Relaxed structures: Pm-3m Ti3AlC(100) on P63/mmc RhTe(10-10)

4 cells of Ti3AlC(100) on 3 of RhTe(10-10), with [011] along [0001]; the film is strained by +2.1% and −3.3% in the plane and +0.6% along its normal. The learned potential PET-MAD placed the film on the substrate, for up to three pairs of terminations. DFT then relaxed up to 6 Å on each side of the interface, with the rest of the substrate held and the rest of the film rigid, and the same atoms of each slab alone.

The interface (12 Al, 12 C, 24 Rh, 24 Te and 36 Ti atoms), relaxed in r2SCAN+rVV10:
108
Lattice="0 5.6933 0 -12.0173 0 0 0 0 38.4" pbc="T T F"
Te -8.014 1.421 6.739
Te -4.009 1.421 6.739
Te -0.003 1.421 6.739
Rh -10.019 0.047 7.979
Rh -6.013 0.047 7.979
Rh -2.007 0.047 7.979
Rh -10.013 2.793 7.975
Rh -6.007 2.793 7.975
Rh -2.002 2.793 7.975
Te -8.015 4.268 8.934
Te -4.009 4.268 8.934
Te -0.003 4.268 8.934
Te -10.015 1.423 10.2
Te -6.009 1.423 10.2
Te -2.003 1.423 10.2
Rh -8.011 2.849 11.285
Rh -4.005 2.849 11.285
Rh 0 2.849 11.285
Rh -8.012 5.69 11.284
Rh -4.006 5.69 11.284
Rh -0.001 5.69 11.284
Te -10.014 4.27 12.462
Te -6.009 4.27 12.462
Te -2.003 4.27 12.462
Te -8.011 1.423 13.618
Te -4.006 1.423 13.618
Te 0 1.423 13.618
Rh -5.982 0.004 14.75
Rh -6.021 2.87 14.712
Rh -1.961 2.884 14.743
Rh -10.034 5.658 14.748
Rh -2.012 0.028 14.788
Rh -10.04 2.808 14.912
Te -3.997 4.264 15.808
Te -8.022 4.266 15.855
Te -0.016 4.326 15.964
Te -6.049 1.461 17.006
Te -10.08 1.264 17.117
Te -1.967 1.452 17.088
Rh -4.048 2.858 17.957
Rh -7.93 5.672 18.036
Rh -0.144 5.665 18.363
Te -9.969 4.147 19.008
Te -5.87 4.431 19.152
Te -2.266 4.371 19.242
Rh -5.657 1.512 19.864
Rh -2.431 1.517 19.905
Rh -8.659 1.679 19.965
Ti -4.059 0.01 21.106
Ti -10.109 0.137 21.167
Ti -0.864 2.997 21.189
Ti -7.08 3.07 21.197
Al -7.179 0.181 21.346
Al -0.883 0.178 21.29
Al -4.057 2.859 21.279
Al -10.03 3.031 21.506
C -4.022 0.131 23.209
Ti -5.569 1.506 23.228
Ti -2.506 1.531 23.18
C -10.036 0.165 23.267
Ti -11.55 1.576 23.336
Ti -8.566 1.62 23.323
C -7.027 2.993 23.274
C -1.03 2.988 23.255
Ti -11.554 4.436 23.31
Ti -5.484 4.36 23.294
Ti -2.53 4.389 23.279
Ti -8.487 4.48 23.334
Ti -4.016 0.13 25.33
Al -4.022 2.966 25.347
Al -1.038 0.144 25.362
Ti -10.032 0.169 25.364
Al -7.012 0.151 25.369
Al -10.04 3.013 25.373
Ti -7.024 2.987 25.359
Ti -1.043 2.981 25.35
C -10.035 0.146 27.438
C -4.027 0.146 27.438
Ti -11.538 1.569 27.429
Ti -8.532 1.568 27.428
Ti -5.529 1.569 27.429
Ti -2.524 1.568 27.428
C -7.031 2.992 27.438
C -1.022 2.992 27.438
Ti -11.537 4.415 27.428
Ti -8.533 4.416 27.429
Ti -5.528 4.415 27.428
Ti -2.525 4.416 27.429
Ti -10.034 0.146 29.502
Al -7.028 0.147 29.533
Ti -4.025 0.146 29.502
Al -1.02 0.147 29.533
Al -10.033 2.993 29.533
Ti -7.029 2.992 29.502
Al -4.024 2.993 29.533
Ti -1.02 2.992 29.502
Ti -11.534 1.568 31.442
Ti -8.53 1.57 31.443
Ti -5.526 1.568 31.442
Ti -2.522 1.57 31.443
Ti -11.534 4.417 31.443
Ti -8.53 4.415 31.442
Ti -5.526 4.417 31.443
Ti -2.522 4.415 31.442
C -10.032 0.148 31.73
C -4.024 0.148 31.73
C -7.028 2.994 31.73
C -1.019 2.994 31.73

The strained slab of Pm-3m Ti3AlC(100) alone (12 Al, 12 C and 36 Ti atoms), relaxed in r2SCAN+rVV10:
60
Lattice="0 5.6933 0 -12.0173 0 0 0 0 24" pbc="T T F"
Ti -10.045 0.176 6.729
Ti -4.036 0.176 6.729
Ti -7.041 3.022 6.729
Ti -1.032 3.022 6.729
Al -7.041 0.175 6.834
Al -1.032 0.175 6.834
Al -10.045 3.022 6.834
Al -4.036 3.022 6.834
C -10.045 0.175 8.781
C -4.037 0.175 8.781
Ti -11.547 1.599 8.791
Ti -8.543 1.598 8.791
Ti -5.538 1.599 8.791
Ti -2.534 1.598 8.791
C -7.041 3.022 8.781
C -1.032 3.022 8.781
Ti -11.547 4.445 8.791
Ti -8.543 4.446 8.791
Ti -5.539 4.445 8.791
Ti -2.534 4.446 8.791
Ti -10.045 0.175 10.855
Al -7.041 0.175 10.874
Ti -4.036 0.175 10.855
Al -1.032 0.175 10.874
Al -10.045 3.022 10.874
Ti -7.04 3.022 10.855
Al -4.037 3.022 10.874
Ti -1.032 3.022 10.855
C -10.046 0.175 12.947
C -4.037 0.175 12.947
Ti -11.548 1.599 12.939
Ti -8.543 1.597 12.937
Ti -5.539 1.599 12.939
Ti -2.534 1.597 12.937
C -7.041 3.022 12.947
C -1.033 3.022 12.947
Ti -11.547 4.444 12.937
Ti -8.544 4.445 12.939
Ti -5.538 4.444 12.937
Ti -2.535 4.445 12.939
Ti -10.044 0.175 15.012
Al -7.039 0.176 15.042
Ti -4.035 0.175 15.012
Al -1.03 0.176 15.042
Al -10.043 3.023 15.042
Ti -7.04 3.022 15.012
Al -4.034 3.023 15.042
Ti -1.031 3.022 15.012
Ti -11.545 1.598 16.951
Ti -8.54 1.599 16.952
Ti -5.536 1.598 16.951
Ti -2.532 1.599 16.952
Ti -11.545 4.446 16.952
Ti -8.54 4.445 16.951
Ti -5.536 4.446 16.952
Ti -2.532 4.445 16.951
C -10.043 0.177 17.239
C -4.034 0.177 17.239
C -7.038 3.024 17.239
C -1.03 3.024 17.239

The interface (12 Al, 12 C, 24 Rh, 24 Te and 36 Ti atoms), relaxed in r2SCAN+rVV10:
108
Lattice="0 5.6933 0 -12.0173 0 0 0 0 38.4" pbc="T T F"
Te -8.014 1.421 6.605
Te -4.009 1.421 6.605
Te -0.003 1.421 6.605
Rh -10.019 0.047 7.845
Rh -6.013 0.047 7.845
Rh -2.007 0.047 7.845
Rh -10.013 2.793 7.842
Rh -6.007 2.793 7.842
Rh -2.002 2.793 7.842
Te -8.015 4.268 8.801
Te -4.009 4.268 8.801
Te -0.003 4.268 8.801
Te -10.015 1.423 10.067
Te -6.009 1.423 10.067
Te -2.003 1.423 10.067
Rh -8.011 2.849 11.152
Rh -4.005 2.849 11.152
Rh 0 2.849 11.152
Rh -8.012 5.69 11.151
Rh -4.006 5.69 11.151
Rh -0.001 5.69 11.151
Te -10.014 4.27 12.328
Te -6.009 4.27 12.328
Te -2.003 4.27 12.328
Te -8.011 1.423 13.485
Te -4.006 1.423 13.485
Te 0 1.423 13.485
Rh -10.013 2.848 14.615
Rh -6.018 2.853 14.605
Rh -1.992 2.853 14.605
Rh -10.014 0.013 14.736
Rh -6.06 5.686 14.655
Rh -1.95 5.686 14.655
Te -4.005 4.36 15.674
Te -11.986 4.233 15.779
Te -8.04 4.233 15.779
Te -6.105 1.391 16.941
Te -1.899 1.39 16.942
Te -10.011 1.507 17.003
Rh -4.002 2.815 17.697
Rh -4.002 0.014 17.973
Rh -7.981 2.895 18.076
Rh -0.021 2.896 18.075
Te -5.866 4.127 18.995
Te -2.136 4.128 18.994
Te -10.009 4.095 19.35
Rh -6.875 0.916 19.624
Rh -1.121 0.916 19.626
Ti -11.529 2.473 21.044
Ti -8.485 2.474 21.043
Ti -5.539 2.431 21.218
Ti -2.456 2.431 21.22
Ti -11.596 5.417 21.255
Ti -8.416 5.418 21.253
Ti -5.465 5.27 21.447
Ti -2.529 5.271 21.448
C -10.006 1.093 21.456
C -3.998 1.056 21.533
C -7.068 3.858 21.585
C -0.927 3.859 21.586
Ti -10.005 1.085 23.514
Al -3.997 3.862 23.545
Al -7.007 1.042 23.578
Ti -3.997 1.043 23.59
Al -0.987 1.042 23.578
Al -10.005 3.909 23.565
Ti -7.047 3.87 23.587
Ti -0.947 3.87 23.587
C -10.005 1.043 25.618
C -3.997 1.036 25.659
Ti -11.502 2.466 25.674
Ti -8.508 2.465 25.674
Ti -5.505 2.46 25.676
Ti -2.488 2.459 25.676
C -7.003 3.888 25.656
C -0.99 3.888 25.656
Ti -11.503 5.315 25.673
Ti -8.507 5.315 25.673
Ti -5.506 5.313 25.664
Ti -2.487 5.313 25.664
Ti -10.004 1.041 27.739
Al -7.002 1.042 27.732
Ti -3.995 1.041 27.739
Al -0.994 1.042 27.732
Al -10.007 3.888 27.732
Ti -6.999 3.888 27.739
Al -3.998 3.888 27.732
Ti -0.991 3.888 27.739
C -10.008 1.041 29.822
C -3.999 1.041 29.822
Ti -11.507 2.467 29.814
Ti -8.505 2.465 29.813
Ti -5.499 2.467 29.814
Ti -2.497 2.465 29.813
C -7.003 3.888 29.822
C -0.995 3.888 29.822
Ti -11.51 5.312 29.813
Ti -8.503 5.314 29.814
Ti -5.501 5.312 29.813
Ti -2.494 5.314 29.814
Ti -10.005 1.045 31.846
Al -7.001 1.044 31.77
Ti -3.997 1.045 31.846
Al -0.992 1.044 31.77
Al -10.005 3.891 31.77
Ti -7.001 3.892 31.846
Al -3.997 3.891 31.77
Ti -0.992 3.892 31.846

The strained slab of Pm-3m Ti3AlC(100) alone (12 Al, 12 C and 36 Ti atoms), relaxed in r2SCAN+rVV10:
60
Lattice="0 5.6933 0 -12.0173 0 0 0 0 24" pbc="T T F"
C -9.998 1.051 6.699
C -3.989 1.051 6.699
C -6.993 3.898 6.699
C -0.985 3.898 6.699
Ti -11.5 2.475 7.022
Ti -8.496 2.475 7.022
Ti -5.491 2.475 7.022
Ti -2.487 2.475 7.022
Ti -11.5 5.322 7.022
Ti -8.495 5.322 7.022
Ti -5.491 5.322 7.022
Ti -2.487 5.322 7.022
Ti -9.998 1.051 8.958
Al -6.994 1.052 8.961
Ti -3.989 1.051 8.958
Al -0.985 1.052 8.961
Al -9.998 3.898 8.961
Ti -6.994 3.898 8.958
Al -3.99 3.898 8.961
Ti -0.985 3.898 8.958
C -9.998 1.052 11.045
C -3.99 1.052 11.045
C -6.994 3.898 11.045
C -0.985 3.898 11.045
Ti -11.5 2.475 11.053
Ti -8.495 2.475 11.053
Ti -5.492 2.475 11.053
Ti -2.487 2.475 11.053
Ti -11.5 5.321 11.053
Ti -8.496 5.322 11.053
Ti -5.491 5.321 11.053
Ti -2.487 5.322 11.053
Ti -9.996 1.051 13.131
Al -6.995 1.052 13.124
Ti -3.988 1.051 13.131
Al -0.986 1.052 13.124
Al -9.999 3.898 13.124
Ti -6.992 3.898 13.131
Al -3.99 3.898 13.124
Ti -0.983 3.898 13.131
C -10 1.051 15.214
C -3.992 1.051 15.214
Ti -11.5 2.477 15.206
Ti -8.498 2.475 15.205
Ti -5.491 2.477 15.206
Ti -2.489 2.475 15.205
C -6.996 3.898 15.214
C -0.987 3.898 15.214
Ti -11.502 5.321 15.205
Ti -8.496 5.323 15.206
Ti -5.494 5.321 15.205
Ti -2.487 5.323 15.206
Ti -9.998 1.055 17.239
Al -6.994 1.054 17.163
Ti -3.989 1.055 17.239
Al -0.985 1.054 17.163
Al -9.998 3.901 17.163
Ti -6.994 3.902 17.239
Al -3.989 3.901 17.163
Ti -0.985 3.902 17.239
